Relaxed point defects in Rb3BiO3 (P213)

Each is one defect in a periodic cell, named by the atoms that it adds and removes. Nearby atoms may have rearranged, and its site needn't be the most stable one. Unless it was free, the lattice is the bulk crystal's, which may come from another functional.

One O vacancy (Bi8O23Rb24, charge +2), loosely relaxed in r2SCAN:
55
Lattice="8.7892 8.7892 0 8.7892 0 -8.7892 0 8.7892 -8.7892" pbc="T T T"
Rb 9.117 9.063 -17.296
Bi 15.162 15.482 -15.537
O 14.704 13.432 -15.423
O 11.396 9.345 -15.208
Bi 11.537 11.344 -15.185
O 6.542 7.126 -13.522
Rb 9.144 8.298 -13.518
Rb 17.213 13.471 -13.51
O 10.947 14.778 -12.861
Rb 12.899 8.409 -12.818
Rb 12.852 17.21 -12.829
Rb 13.607 13.596 -12.726
O 13.51 10.923 -11.55
Bi 6.736 10.824 -11.19
Bi 15.545 10.823 -11.139
Rb 10.764 11.246 -11.129
O 7.147 4.067 -11.02
O 10.4 8.456 -10.956
O 7.135 12.853 -11.046
Bi 10.829 6.429 -10.859
Bi 10.83 15.2 -10.824
Rb 6.861 6.875 -10.72
O 12.862 6.565 -10.487
O 4.065 6.556 -10.401
Rb 4.053 9.124 -9.209
Rb 12.801 9.153 -9.204
O 6.647 10.374 -9.169
Rb 4.791 12.914 -9.23
O 15.479 10.421 -9.093
Rb 13.532 12.875 -9.127
Rb 8.38 4.094 -8.515
Rb 9.14 9.119 -8.46
O 11.042 11.625 -8.437
Rb 8.403 12.801 -8.444
O 11.009 2.896 -8.292
O 8.47 6.637 -7.161
O 8.408 15.407 -7.163
Rb 2.39 6.264 -6.875
Rb 11.259 6.463 -6.85
Bi 6.443 6.665 -6.74
O 6.188 4.6 -6.608
O 11.698 9.22 -6.531
Rb 5.901 1.83 -6.425
Rb 6.495 10.665 -6.364
Bi 11.138 11.213 -6.412
O 9.123 11.002 -6.018
Rb 9.178 8.419 -4.757
Rb 8.427 4.806 -4.662
O 6.586 7.084 -4.716
O 2.11 6.066 -4.115
Rb 4.746 4.759 -4.038
O 4.692 2.132 -2.741
Rb 1.936 2.432 -2.517
O 10.429 8.452 -2.124
Rb 6.852 6.859 -1.93

One Bi vacancy (Bi7O24Rb24, charge -3), loosely relaxed in r2SCAN:
55
Lattice="8.7892 8.7892 0 8.7892 0 -8.7892 0 8.7892 -8.7892" pbc="T T T"
Rb 10.329 10.338 -16.033
Bi 15.279 15.511 -15.541
O 14.759 13.499 -15.439
O 8.677 10.936 -13.85
O 6.534 7.061 -13.49
Rb 9.17 8.25 -13.504
Rb 17.202 13.381 -13.527
Rb 12.848 17.2 -12.987
O 10.931 14.759 -12.87
Rb 12.817 8.399 -12.773
Rb 13.529 13.527 -12.838
O 13.496 10.929 -11.601
Rb 10.569 11.17 -11.573
Bi 6.935 10.824 -11.305
O 7.065 4.084 -11.051
Bi 15.509 10.823 -11.087
O 7.206 12.891 -11.055
O 10.4 8.347 -10.953
Bi 10.829 15.282 -10.86
Rb 6.866 6.859 -10.718
Bi 10.826 6.278 -10.645
O 4.09 6.529 -10.513
O 12.894 6.525 -10.372
Rb 4.077 9.166 -9.326
Rb 12.707 9.168 -9.23
O 6.628 10.397 -9.235
Rb 4.809 12.81 -9.183
Rb 13.385 12.841 -9.166
O 15.265 10.534 -9.057
O 10.94 3.728 -8.892
Rb 9.057 9.059 -8.524
O 10.942 11.495 -8.529
Rb 8.25 4.081 -8.417
Rb 8.347 12.708 -8.415
O 8.35 6.63 -7.182
Rb 11.175 6.006 -7.009
O 8.518 15.263 -7.049
Rb 2.568 6.229 -6.785
Bi 6.282 6.935 -6.754
O 5.67 4.929 -6.688
O 3.711 8.692 -6.639
O 11.499 9.056 -6.633
Bi 11.08 11.086 -6.497
Rb 6.01 10.57 -6.412
Rb 6.22 2.007 -6.225
O 9.049 10.941 -6.085
Rb 9.173 8.347 -4.872
Rb 8.397 4.807 -4.765
O 6.53 7.206 -4.686
Rb 4.817 4.817 -3.975
O 2.104 5.66 -3.861
O 4.929 2.103 -3.132
Rb 2.009 2.57 -2.565
O 10.544 8.523 -2.32
Rb 6.89 6.884 -1.9

One Bi vacancy (Bi7O24Rb24, charge -2, atomic moments summing to 0.8 μB), loosely relaxed in r2SCAN:
55
Lattice="8.7892 8.7892 0 8.7892 0 -8.7892 0 8.7892 -8.7892" pbc="T T T"
Rb 10.371 10.426 -15.939
O 14.766 13.49 -15.455
Bi 15.289 15.503 -15.547
O 8.698 10.907 -13.836
O 6.539 7.058 -13.497
Rb 9.177 8.183 -13.496
Rb 17.192 13.371 -13.528
Rb 12.85 17.187 -12.991
O 10.919 14.762 -12.879
Rb 12.823 8.398 -12.769
Rb 13.529 13.522 -12.84
O 13.491 10.912 -11.59
Rb 10.615 11.159 -11.475
Bi 6.916 10.837 -11.321
Bi 15.505 10.817 -11.075
O 7.189 12.894 -11.067
O 7.063 4.077 -11.047
O 10.392 8.317 -10.938
Bi 10.823 15.291 -10.867
Bi 10.836 6.268 -10.668
Rb 6.853 6.851 -10.73
O 4.082 6.533 -10.513
O 12.894 6.514 -10.391
Rb 4.077 9.166 -9.362
O 6.647 10.381 -9.277
Rb 12.73 9.147 -9.207
Rb 4.823 12.816 -9.187
Rb 13.377 12.843 -9.175
O 15.268 10.539 -9.041
O 10.931 3.708 -8.848
Rb 9.062 9.055 -8.519
O 10.947 11.483 -8.534
Rb 8.208 4.095 -8.431
Rb 8.371 12.728 -8.433
O 8.338 6.635 -7.185
Rb 11.18 6.088 -6.98
O 8.531 15.261 -7.046
Rb 2.55 6.225 -6.814
Bi 6.289 6.905 -6.751
O 5.717 4.893 -6.694
O 3.665 8.768 -6.651
O 11.493 9.053 -6.628
Bi 11.074 11.083 -6.502
Rb 6.075 10.598 -6.423
Rb 6.167 1.982 -6.252
O 9.043 10.944 -6.099
Rb 9.155 8.373 -4.853
Rb 8.394 4.831 -4.76
O 6.521 7.19 -4.691
Rb 4.805 4.81 -3.991
O 2.101 5.695 -3.89
O 4.905 2.1 -3.104
Rb 1.99 2.547 -2.588
O 10.548 8.535 -2.324
Rb 6.896 6.897 -1.895

One interstitial O atom (Bi8O25Rb24, charge -2), loosely relaxed in r2SCAN:
57
Lattice="8.7892 8.7892 0 8.7892 0 -8.7892 0 8.7892 -8.7892" pbc="T T T"
Rb 8.924 9.033 -17.223
O 14.909 13.162 -15.417
Bi 15.187 15.452 -15.395
Bi 11.161 11.175 -15.253
O 9.128 11.043 -14.872
Rb 9.21 8.428 -13.601
Rb 17.293 13.438 -13.562
O 6.621 7.638 -13.369
Rb 13.578 13.604 -12.888
O 10.895 14.813 -12.877
Rb 12.829 17.257 -12.886
Rb 12.85 8.48 -12.829
O 13.499 11.016 -11.608
O 7.119 4.245 -11.169
Bi 6.729 10.769 -11.228
Bi 15.541 10.994 -11.176
Rb 10.745 11.233 -11.212
O 10.448 8.462 -10.978
O 7.161 12.795 -11.033
Bi 10.77 6.41 -10.884
Bi 10.774 15.219 -10.844
Rb 6.818 6.969 -10.741
O 12.781 6.458 -10.473
O 4.005 6.579 -10.422
Rb 12.946 9.13 -9.189
Rb 3.972 9.184 -9.198
O 6.661 10.232 -9.219
O 15.428 10.9 -9.146
Rb 4.8 12.87 -9.096
Rb 13.49 12.93 -9.1
O 11.057 2.811 -8.493
Rb 9.175 9.109 -8.489
O 11.017 11.59 -8.461
Rb 8.434 4.087 -8.418
Rb 8.358 12.816 -8.376
O 15.197 7.984 -8.286
O 8.48 6.664 -7.135
Rb 11.324 6.349 -6.883
Rb 2.429 6.359 -6.858
O 8.512 15.272 -6.877
Bi 6.429 6.771 -6.795
O 6.026 4.75 -6.623
O 11.545 9.104 -6.602
O 2.853 9.155 -6.571
Rb 6.338 1.61 -6.463
Rb 6.347 10.532 -6.369
Bi 11.161 11.129 -6.445
O 9.144 10.952 -6.028
Rb 8.399 4.69 -4.751
O 6.513 7.221 -4.775
Rb 9.15 8.385 -4.776
O 2.187 6.003 -4.116
Rb 4.79 4.758 -4.018
O 4.675 2.151 -2.746
Rb 1.917 2.447 -2.428
O 10.365 8.462 -2.16
Rb 6.792 6.822 -1.903

One interstitial O atom (Bi8O25Rb24, charge -1, atomic moments summing to 0.8 μB), loosely relaxed in r2SCAN:
57
Lattice="8.7892 8.7892 0 8.7892 0 -8.7892 0 8.7892 -8.7892" pbc="T T T"
Rb 8.966 9.07 -17.233
O 14.809 13.289 -15.418
Bi 15.361 15.399 -15.429
Bi 11.139 11.165 -15.247
O 9.11 11.024 -14.853
Rb 9.224 8.42 -13.595
O 6.574 7.409 -13.451
Rb 17.374 13.421 -13.516
O 10.903 14.835 -12.875
Rb 12.823 17.271 -12.887
Rb 12.859 8.472 -12.826
Rb 13.55 13.632 -12.845
O 13.505 11.021 -11.642
O 7.12 4.239 -11.167
Bi 6.724 10.802 -11.183
Bi 15.547 10.985 -11.233
Rb 10.746 11.226 -11.243
O 10.412 8.458 -10.978
O 7.14 12.829 -11.032
Bi 10.785 6.417 -10.863
Bi 10.791 15.229 -10.839
Rb 6.828 6.938 -10.735
O 12.8 6.503 -10.456
O 4.032 6.586 -10.443
Rb 3.977 9.177 -9.176
Rb 12.887 9.171 -9.198
O 6.64 10.343 -9.159
O 15.458 10.793 -9.206
Rb 4.743 12.866 -9.128
Rb 13.502 12.899 -9.135
O 11.031 2.779 -8.49
Rb 9.144 9.095 -8.482
O 11.03 11.553 -8.481
Rb 8.421 4.071 -8.436
Rb 8.405 12.754 -8.426
O 15.109 8.065 -8.122
O 8.478 6.642 -7.138
Rb 11.304 6.348 -6.876
O 8.633 15.224 -6.946
Rb 2.548 6.338 -6.848
Bi 6.433 6.758 -6.786
O 6.011 4.736 -6.642
O 11.515 9.098 -6.582
Rb 6.32 1.725 -6.477
O 2.82 9.144 -6.547
Bi 11.137 11.125 -6.454
Rb 6.319 10.593 -6.348
O 9.104 10.973 -6.072
O 6.513 7.192 -4.76
Rb 9.139 8.391 -4.774
Rb 8.41 4.701 -4.745
O 2.186 6.016 -4.098
Rb 4.789 4.763 -4.021
O 4.68 2.151 -2.737
Rb 1.923 2.435 -2.427
O 10.376 8.47 -2.152
Rb 6.778 6.871 -1.872

One interstitial Rb atom (Bi8O24Rb25, charge +1), loosely relaxed in r2SCAN:
57
Lattice="8.7892 8.7892 0 8.7892 0 -8.7892 0 8.7892 -8.7892" pbc="T T T"
Rb 9.17 9.184 -17.243
O 14.582 13.755 -15.576
Bi 15.228 15.723 -15.595
Bi 11.217 11.24 -15.231
O 9.204 11.048 -14.769
O 6.518 7.231 -13.551
Rb 17.137 13.534 -13.576
Rb 9.095 8.472 -13.541
O 10.989 14.868 -12.943
Rb 12.88 17.339 -12.868
Rb 13.621 13.615 -12.823
Rb 12.603 8.306 -12.66
O 13.671 10.808 -11.638
Bi 6.713 10.882 -11.422
Rb 10.811 11.182 -11.298
O 7.169 4.094 -10.973
O 10.327 8.438 -10.965
Bi 15.672 10.84 -11.02
Bi 10.859 15.295 -10.927
Bi 10.667 6.407 -10.787
Rb 6.847 6.948 -10.753
O 7.135 12.746 -10.561
O 4.078 6.565 -10.465
O 12.707 6.584 -10.421
O 6.728 9.64 -9.783
Rb 4.003 9.177 -9.248
Rb 12.826 9.19 -9.123
Rb 13.572 12.907 -9.113
O 15.415 10.476 -9.011
Rb 9.08 13.386 -8.688
O 11.008 2.72 -8.488
Rb 9.168 8.992 -8.491
O 11.094 11.527 -8.523
Rb 8.451 4.051 -8.366
Rb 6.832 11.501 -7.885
O 8.495 15.503 -7.105
O 8.52 6.575 -7.018
Rb 11.378 6.357 -6.856
Bi 6.473 6.728 -6.762
Rb 2.531 6.518 -6.732
O 6.042 4.718 -6.558
O 11.53 9.17 -6.534
Bi 11.043 11.177 -6.477
O 3.01 9.238 -6.448
Rb 6.352 1.973 -6.332
O 8.97 11.024 -6.231
Rb 5.953 9.994 -5.354
Rb 9.218 8.411 -4.821
Rb 8.484 4.731 -4.675
O 6.449 7.257 -4.734
Rb 4.641 4.812 -4.087
O 2.02 5.973 -4.023
O 4.656 2.304 -2.804
Rb 1.893 2.495 -2.506
O 10.461 8.536 -2.219
Rb 6.723 6.827 -1.934
Rb 4.444 4.214 -0.5

One interstitial Bi atom (Bi9O24Rb24, charge +3), relaxed in r2SCAN:
57
Lattice="8.7892 8.7892 0 8.7892 0 -8.7892 0 8.7892 -8.7892" pbc="T T T"
Rb 9.142 9.101 -17.309
O 15.058 13.149 -15.627
Bi 15.284 15.332 -15.644
Bi 11.044 11.222 -15.191
O 9.041 10.936 -14.738
Rb 9.098 8.335 -13.559
O 15.292 15.695 -13.638
Rb 17.223 13.447 -13.366
O 11.129 15.067 -13.286
Rb 13.447 13.473 -12.891
Rb 12.815 8.461 -12.483
O 13.504 10.926 -11.538
O 4.844 10.935 -11.391
Rb 10.678 11.143 -11.367
Bi 10.64 15.489 -11.355
Bi 15.539 10.808 -11.139
O 7.065 4.058 -10.966
O 10.339 8.391 -10.995
Bi 6.819 10.848 -10.936
Rb 6.567 6.742 -10.814
Bi 10.724 6.379 -10.663
O 7.213 12.848 -10.629
O 12.481 15.176 -10.411
O 12.759 6.543 -10.239
Rb 3.884 9.116 -9.203
Rb 13.546 12.753 -9.175
Rb 12.744 9.191 -9.112
O 15.413 10.307 -9.127
Rb 4.44 12.819 -9.092
O 6.642 10.675 -8.766
Rb 9.017 8.882 -8.56
O 10.761 11.444 -8.597
Rb 10.542 14.114 -8.562
O 10.897 2.614 -8.461
Rb 8.372 3.973 -8.428
Bi 7.836 12.33 -8.082
O 8.519 15.217 -7.171
Rb 11.197 6.423 -7.086
O 8.424 6.512 -7.09
Bi 6.389 6.674 -6.815
O 5.874 4.677 -6.592
O 11.276 9.212 -6.6
Bi 10.825 11.185 -6.562
Rb 6.334 1.954 -6.389
O 8.656 11.09 -6.448
O 2.924 9.256 -6.336
Rb 3.02 6.621 -6.103
Rb 5.784 10.277 -5.967
Rb 8.948 8.533 -4.942
Rb 8.454 4.748 -4.758
O 6.349 7.176 -4.793
Rb 12.893 8.613 -4.304
Rb 4.832 4.735 -3.868
O 2.126 5.727 -3.82
Rb 1.961 2.642 -2.476
O 10.585 8.758 -2.526
Rb 6.751 6.882 -1.907

One interstitial Bi atom (Bi9O24Rb24, charge +2, atomic moments summing to 0.6 μB), loosely relaxed in r2SCAN:
57
Lattice="8.7892 8.7892 0 8.7892 0 -8.7892 0 8.7892 -8.7892" pbc="T T T"
Rb 9.153 9.127 -17.313
O 15.028 13.266 -15.683
Bi 15.315 15.419 -15.658
Bi 11.076 11.275 -15.23
O 9.078 10.959 -14.807
O 15.25 15.739 -13.638
Rb 9.051 8.419 -13.513
Rb 17.217 13.454 -13.444
O 11.084 15.005 -13.24
Rb 12.858 17.372 -13.037
Rb 13.47 13.491 -12.92
Rb 12.848 8.488 -12.481
O 13.503 10.959 -11.54
Rb 10.639 11.164 -11.339
Bi 10.62 15.411 -11.293
Bi 15.538 10.807 -11.152
Bi 6.72 10.776 -11.113
O 7.107 4.05 -11.005
O 10.384 8.404 -11.006
Rb 6.576 6.744 -10.81
Bi 10.753 6.392 -10.681
O 7.246 12.76 -10.389
O 12.486 15.16 -10.388
O 12.789 6.555 -10.277
Rb 3.92 9.141 -9.219
Rb 13.542 12.755 -9.179
Rb 12.764 9.192 -9.102
O 15.422 10.346 -9.132
Rb 4.447 12.81 -9.136
O 6.579 10.631 -8.732
Rb 8.984 8.916 -8.579
O 10.852 11.421 -8.586
O 10.906 2.628 -8.5
Rb 10.478 14.063 -8.472
Rb 8.374 3.983 -8.446
Bi 7.741 12.265 -8.171
Rb 11.211 6.403 -7.063
O 8.427 6.511 -7.1
O 8.572 15.382 -7.085
Bi 6.394 6.68 -6.811
O 5.89 4.68 -6.613
O 11.341 9.153 -6.588
Bi 10.867 11.134 -6.541
Rb 6.342 1.953 -6.37
O 8.753 11.014 -6.385
O 3.003 9.332 -6.329
Rb 2.983 6.719 -6.104
Rb 5.845 10.298 -5.967
Rb 8.982 8.477 -4.94
Rb 8.43 4.695 -4.755
O 6.361 7.153 -4.781
Rb 4.793 4.696 -3.919
O 2.114 5.722 -3.834
O 4.69 2.187 -2.599
Rb 1.895 2.604 -2.504
O 10.505 8.679 -2.473
Rb 6.764 6.811 -1.921

O in place of one Rb atom (Bi8O25Rb23, charge +1), loosely relaxed in r2SCAN:
56
Lattice="8.7892 8.7892 0 8.7892 0 -8.7892 0 8.7892 -8.7892" pbc="T T T"
Bi 15.321 15.651 -15.562
O 14.502 13.746 -15.489
Bi 11.272 11.242 -15.184
O 9.301 11.154 -14.587
Rb 9.271 8.466 -13.663
O 6.574 7.332 -13.553
Rb 17.322 13.515 -13.502
Rb 12.839 17.305 -12.888
Rb 12.925 8.415 -12.81
Rb 13.606 13.612 -12.767
O 11.016 14.719 -12.836
O 13.59 10.935 -11.534
Rb 10.717 11.241 -11.296
Bi 15.571 10.712 -11.147
Bi 6.749 10.811 -11.136
O 7.243 3.894 -10.957
O 10.385 8.461 -10.965
O 7.18 12.835 -11.022
Bi 10.83 6.438 -10.901
Bi 10.87 15.263 -10.838
Rb 6.882 6.848 -10.701
O 12.854 6.579 -10.472
O 4.114 6.519 -10.385
Rb 3.955 9.205 -9.192
Rb 4.761 12.922 -9.222
Rb 12.698 9.101 -9.142
O 6.608 10.415 -9.109
Rb 13.476 12.842 -9.058
O 15.259 10.367 -8.918
Rb 9.09 9.089 -8.464
O 11.011 11.51 -8.483
Rb 8.441 12.759 -8.453
O 11.138 2.978 -8.379
O 15.787 9.11 -8.45
Rb 8.461 3.9 -8.305
O 8.489 6.573 -7.192
O 8.501 15.224 -7.054
Rb 2.46 6.553 -6.971
Rb 11.313 6.257 -6.862
Bi 6.467 6.707 -6.761
O 6.07 4.675 -6.635
O 11.485 9.093 -6.564
O 3.086 9.273 -6.464
Rb 6.268 10.734 -6.412
Bi 11.11 11.133 -6.444
Rb 6.501 1.914 -6.095
O 9.065 11.044 -6.037
Rb 9.201 8.38 -4.839
O 6.584 7.154 -4.737
Rb 8.484 4.8 -4.638
O 2.17 6.089 -4.153
Rb 4.77 4.772 -4.045
O 4.729 2.168 -2.779
Rb 1.9 2.415 -2.317
O 10.565 8.486 -2.33
Rb 6.938 6.864 -1.877

O in place of one Rb atom (Bi8O25Rb23, charge -1), loosely relaxed in r2SCAN:
56
Lattice="8.7892 8.7892 0 8.7892 0 -8.7892 0 8.7892 -8.7892" pbc="T T T"
Rb 9.152 9.094 -17.303
Bi 15.244 15.559 -15.817
O 14.757 13.584 -15.405
Bi 11.096 11.128 -15.279
O 9.054 11.01 -14.905
O 6.418 7.532 -13.911
Rb 9.101 8.369 -13.598
Rb 17.258 13.546 -13.625
Rb 12.874 8.431 -13
O 11.06 14.799 -12.882
Rb 12.86 17.249 -12.788
Rb 13.857 13.835 -12.607
O 13.519 10.925 -11.639
Rb 10.8 11.227 -11.317
Bi 15.532 10.601 -11.238
Bi 6.74 10.872 -11.215
O 16.169 12.554 -11.226
O 7.151 12.906 -11.179
O 10.51 8.494 -11.039
Bi 10.801 6.447 -10.922
Bi 10.646 15.212 -10.886
O 12.836 6.504 -10.499
O 3.769 6.412 -10.168
Rb 13.57 12.798 -9.267
Rb 4.128 9.079 -9.206
Rb 12.759 9.121 -9.23
O 15.41 10.32 -9.174
O 6.631 10.695 -9.177
Rb 4.696 12.834 -9.152
Rb 8.396 3.956 -8.589
Rb 8.875 8.987 -8.575
O 11.044 11.48 -8.572
O 11.001 2.766 -8.517
Rb 8.457 12.781 -8.505
O 6.128 8.208 -7.552
O 8.518 15.368 -7.262
Rb 2.556 6.343 -7.013
O 8.707 6.371 -7.028
O 5.863 4.747 -6.781
Rb 11.483 6.267 -6.816
Bi 6.737 6.577 -6.587
O 2.655 9.099 -6.603
O 11.562 9.078 -6.579
Bi 11.157 11.113 -6.537
Rb 6.312 1.777 -6.369
Rb 6.298 10.774 -6.397
O 9.129 11.024 -6.121
Rb 9.243 8.443 -4.849
Rb 8.672 4.587 -4.664
O 6.645 7.005 -4.608
O 2.175 6.048 -4.168
Rb 4.737 4.748 -4.046
O 4.702 2.195 -2.834
Rb 1.912 2.449 -2.487
O 10.366 8.482 -2.25
Rb 6.826 6.81 -1.906

O in place of one Rb atom (Bi8O25Rb23, charge -3), loosely relaxed in r2SCAN:
56
Lattice="8.7892 8.7892 0 8.7892 0 -8.7892 0 8.7892 -8.7892" pbc="T T T"
Rb 9.068 9.226 -17.127
Bi 15.194 15.569 -15.842
O 14.806 13.606 -15.308
Bi 11.124 11.181 -15.163
O 9.151 10.925 -14.595
O 15.035 16.537 -14.03
Rb 17.402 13.545 -13.583
Rb 8.918 8.302 -13.276
Rb 12.801 8.42 -12.822
O 10.794 14.904 -12.827
Rb 12.671 17.254 -12.832
Rb 14.689 14.407 -11.987
O 13.54 11.078 -11.543
O 16.549 12.024 -11.446
Rb 10.797 11.287 -11.34
Bi 15.428 10.359 -11.093
Bi 6.633 10.748 -11.086
O 7.14 12.757 -11.084
O 8.445 6.51 -11.022
O 10.665 8.578 -10.991
Bi 10.653 6.47 -10.884
Bi 10.624 15.206 -10.788
O 13.007 6.552 -10.445
O 3.818 6.479 -10.219
Rb 3.985 9.126 -9.194
Rb 12.719 9.032 -9.143
Rb 13.45 12.738 -9.117
Rb 4.583 12.913 -9.124
O 6.484 10.535 -9.027
O 15.34 10.461 -9.01
Rb 8.326 4.372 -8.904
Rb 8.815 8.732 -8.841
O 10.973 11.533 -8.527
O 10.847 2.862 -8.377
Rb 8.344 12.722 -8.423
O 8.484 15.421 -7.218
O 8.454 6.552 -6.99
Rb 2.448 6.443 -6.887
Rb 11.254 6.236 -6.781
Bi 6.404 6.72 -6.763
O 5.94 4.701 -6.651
O 11.383 9.012 -6.588
O 2.864 9.192 -6.609
Bi 11.035 11.052 -6.511
Rb 6.372 1.893 -6.267
Rb 6.212 10.905 -6.129
O 9.006 10.992 -6.147
Rb 8.395 4.666 -4.769
Rb 9.058 8.417 -4.801
O 6.473 7.11 -4.732
O 2.187 6.113 -4.169
Rb 4.672 4.795 -3.967
O 4.605 2.154 -2.712
Rb 1.758 2.49 -2.39
O 10.275 8.471 -2.065
Rb 6.876 6.694 -1.996

O in place of one Rb atom (Bi8O25Rb23, charge -2, atomic moments summing to 0.8 μB), loosely relaxed in r2SCAN:
56
Lattice="8.7892 8.7892 0 8.7892 0 -8.7892 0 8.7892 -8.7892" pbc="T T T"
Rb 9.16 9.085 -17.343
Bi 15.222 15.628 -15.79
O 14.703 13.66 -15.449
Bi 11.111 11.091 -15.29
O 9.077 10.987 -14.907
O 6.451 7.47 -13.833
Rb 9.122 8.39 -13.596
Rb 17.256 13.61 -13.611
O 11.086 14.763 -12.893
Rb 12.835 17.249 -12.793
Rb 13.855 13.838 -12.601
O 13.539 10.946 -11.691
Bi 15.547 10.595 -11.276
Rb 10.813 11.249 -11.327
Bi 6.756 10.881 -11.213
O 16.204 12.542 -11.233
O 7.163 12.91 -11.158
O 10.502 8.523 -11.048
Bi 10.807 6.478 -10.945
Bi 10.64 15.196 -10.913
O 12.831 6.531 -10.48
O 3.765 6.434 -10.173
Rb 12.737 9.143 -9.252
O 15.407 10.263 -9.225
O 6.663 10.731 -9.178
Rb 4.69 12.842 -9.172
Rb 13.624 12.811 -9.225
Rb 4.259 9.049 -9.104
O 11.088 11.542 -8.554
O 11.008 2.746 -8.526
Rb 8.38 3.959 -8.543
Rb 8.791 8.961 -8.502
Rb 8.471 12.8 -8.504
O 8.488 15.39 -7.275
O 6.181 8.506 -7.18
O 8.627 6.393 -7.058
Rb 2.542 6.315 -7.034
Rb 11.376 6.275 -6.847
O 5.95 4.394 -6.663
Bi 6.566 6.511 -6.691
O 2.599 9.055 -6.64
O 11.574 9.09 -6.587
Bi 11.193 11.132 -6.52
Rb 6.332 1.709 -6.384
Rb 6.342 10.963 -6.306
O 9.166 11.095 -6.095
Rb 9.1 8.41 -4.934
Rb 8.597 4.607 -4.725
O 6.666 6.815 -4.636
Rb 4.207 8.397 -4.342
O 2.185 6.083 -4.192
Rb 4.752 4.717 -4.066
O 4.706 2.168 -2.795
Rb 1.907 2.421 -2.493
O 10.322 8.455 -2.308
Rb 6.822 6.814 -1.963

O in place of one Bi atom (Bi7O25Rb24, charge +1), loosely relaxed in r2SCAN:
56
Lattice="8.7892 8.7892 0 8.7892 0 -8.7892 0 8.7892 -8.7892" pbc="T T T"
Rb 9.045 9.051 -17.326
O 10.98 11.286 -16.898
O 10.865 10.84 -15.502
Bi 15.231 15.563 -15.538
O 11.28 9.429 -15.414
O 14.813 13.538 -15.412
O 9.467 10.96 -15.071
O 6.559 7.198 -13.509
Rb 9.144 8.459 -13.531
Rb 17.263 13.541 -13.516
Rb 12.844 8.541 -12.91
Rb 13.576 13.578 -12.792
O 10.956 14.812 -12.833
Rb 12.859 17.262 -12.828
O 13.537 10.956 -11.558
Rb 10.774 11.274 -11.229
Bi 6.686 10.832 -11.124
Bi 15.563 10.831 -11.139
O 7.139 12.85 -11.05
O 7.195 4.071 -11.019
O 10.451 8.492 -10.955
Bi 10.829 6.455 -10.895
Bi 10.834 15.233 -10.808
Rb 6.853 6.848 -10.731
O 12.847 6.527 -10.435
O 4.074 6.561 -10.385
Rb 12.809 9.158 -9.178
Rb 4.046 9.151 -9.124
O 6.627 10.452 -9.087
O 15.431 10.454 -9.099
Rb 13.542 12.858 -9.106
Rb 4.676 12.842 -9.041
Rb 8.463 4.041 -8.426
Rb 9.13 9.131 -8.45
O 11.04 11.58 -8.45
Rb 8.41 12.815 -8.424
O 8.494 6.626 -7.128
O 8.48 15.435 -7.127
Rb 2.403 6.31 -6.907
Rb 11.277 6.356 -6.804
Bi 6.456 6.683 -6.753
O 6.17 4.628 -6.604
O 11.586 9.139 -6.54
Rb 6.275 1.88 -6.389
Bi 11.166 11.17 -6.419
Rb 6.354 10.781 -6.308
O 9.136 11.039 -6
Rb 9.16 8.407 -4.77
Rb 8.54 4.67 -4.738
O 6.531 7.138 -4.733
O 2.187 6.164 -4.159
Rb 4.761 4.764 -4.03
O 4.632 2.188 -2.626
Rb 1.883 2.402 -2.514
O 10.457 8.483 -2.149
Rb 6.82 6.821 -1.971

O in place of one Bi atom (Bi7O25Rb24, charge -1), loosely relaxed in r2SCAN:
56
Lattice="8.7892 8.7892 0 8.7892 0 -8.7892 0 8.7892 -8.7892" pbc="T T T"
Rb 9.161 9.089 -17.281
O 11.082 11.147 -17.206
O 11.166 10.672 -15.796
Bi 15.262 15.561 -15.533
O 14.817 13.544 -15.448
Rb 9.175 8.587 -13.637
O 6.633 7.063 -13.491
Rb 17.31 13.544 -13.525
O 8.013 10.98 -13.221
Rb 12.803 8.588 -13.001
O 11.03 14.798 -12.91
Rb 12.948 17.224 -12.877
Rb 13.622 13.534 -12.823
O 13.591 10.94 -11.557
Rb 10.589 11.253 -11.404
Bi 6.858 10.86 -11.257
Bi 15.619 10.826 -11.115
O 7.262 4.065 -10.967
O 10.495 8.48 -11.009
O 7.071 12.953 -10.972
Bi 10.86 6.45 -10.922
Bi 10.878 15.197 -10.881
Rb 6.92 6.878 -10.741
O 4.12 6.515 -10.469
O 12.859 6.545 -10.399
Rb 4.232 9.164 -9.301
Rb 12.79 9.211 -9.218
Rb 13.516 12.829 -9.162
O 15.471 10.44 -9.079
Rb 4.761 12.732 -9.111
O 6.644 10.498 -8.966
Rb 9.08 9.183 -8.532
O 11.005 11.536 -8.513
Rb 8.367 12.779 -8.444
Rb 8.446 3.916 -8.275
O 8.504 6.622 -7.21
O 8.5 15.426 -7.178
Rb 2.473 6.397 -6.927
Rb 11.292 6.356 -6.886
O 2.747 9.234 -6.904
Bi 6.465 6.815 -6.835
O 6.02 4.794 -6.727
O 11.599 9.148 -6.55
Bi 11.139 11.175 -6.47
Rb 6.282 10.759 -6.301
Rb 6.024 1.985 -6.209
O 9.131 11.028 -5.984
O 6.522 7.271 -4.803
Rb 9.2 8.404 -4.828
Rb 8.415 4.809 -4.65
O 2.261 6.112 -4.173
Rb 4.849 4.807 -4.047
O 4.767 2.179 -2.987
Rb 2.045 2.379 -2.477
O 10.45 8.434 -2.216
Rb 6.811 6.872 -1.95
